CdGa4Sb4Se (Cm)

CdGa4Sb4Se was built from CdGa4P4S (R3m; itself a constructed crystal) by replacing S by Se, then replacing P by Sb.

Structure relaxed by HSE06 in the program VASP. Also run on that structure: SCAN+rVV10 (VASP). Relaxed separately: r2SCAN (VASP) and the machine-learned potential SevenNet-0.

Computing times, on virtual CPUs of a shared AMD EPYC server
Method | k-points | One run
HSE06 (VASP) | 4×4×1 | 6.3 min on 16 CPUs
r2SCAN (VASP) | 8×8×2 | 4.5 min on 4 CPUs
SCAN+rVV10 (VASP) | 8×8×2 | 5.9 min on 4 CPUs
r2SCAN+D3(BJ) (VASP) | 8×8×2 | 21 min on 4 CPUs
B3LYP (VASP) | 4×4×1 | 4.4 min on 12 CPUs
SevenNet-0 | n/a | under 1 s on 1 CPU
One run is the wall time to compute the 10-atom cell from scratch, at fixed geometry with those k-points, plus any analysis of its bands, orbitals and charges, which differs between methods. Semilocal runs correct the energies, forces and stresses of HSE06 (VASP) and B3LYP (VASP) for a coarse k-mesh, and a single run's time leaves them out.

To within 0.02 Å, the relaxed crystal has the higher symmetry R3m. In a test of crystals so near a higher symmetry, about one in twenty had stopped over 1 meV per atom short of its minimum. Spin-orbit coupling is left out of the properties listed below, though the crystal holds Sb. SCAN+rVV10 is the meta-GGA SCAN with nonlocal correlation for dispersion forces. SCAN+rVV10 typically makes a semiconductor's gap 0.8 eV too narrow. The HSE06 k-mesh is coarse, which can put its gap about 0.05 eV off.

The crystal is monoclinic (Cm). Its primitive cell in POSCAR format:
CdGa4Sb4Se
1.0
-4.3377 -0.0005 0.0009
-2.1696 -0.0005 3.7562
2.171 17.763 -1.2534
Sb Se Ga Cd
4 1 4 1
Direct
0.0486 0.0486 0.1466
0.2486 0.2486 0.7455
0.4489 0.4489 0.3463
0.8489 0.8489 0.5458
0.6438 0.6438 0.9319
0.1987 0.1987 0.5954
0.3984 0.3984 0.1962
0.5981 0.5981 0.7941
0.7987 0.7987 0.3957
0.9964 0.9964 0.99

Cd has 1 Sb at 2.78 and 3 Se at 2.71 Å.

Property | HSE06 | r2SCAN | SevenNet-0 | SCAN+rVV10
Band gap (eV) | 0.72 | 0.37 | n/a | 0.00
Formation energy (eV/atom) | −0.344 | −0.329 | −0.242 | n/a
Volume per atom (Å³) | 28.94 | 28.88 | 30.04 | n/a
Bulk modulus (GPa) | n/a | n/a | 40 | n/a
Harmonic-mean electron mass (m_e) | 0.045 | 0.029 | n/a | n/a
Harmonic-mean hole mass (m_e) | 0.10 | 0.07 | n/a | n/a

In HSE06 the valence edge is mainly Sb p; the conduction edge is mainly Ga s and Sb s.

At 0 K, SevenNet-0 finds no imaginary vibration in a supercell of 40 atoms.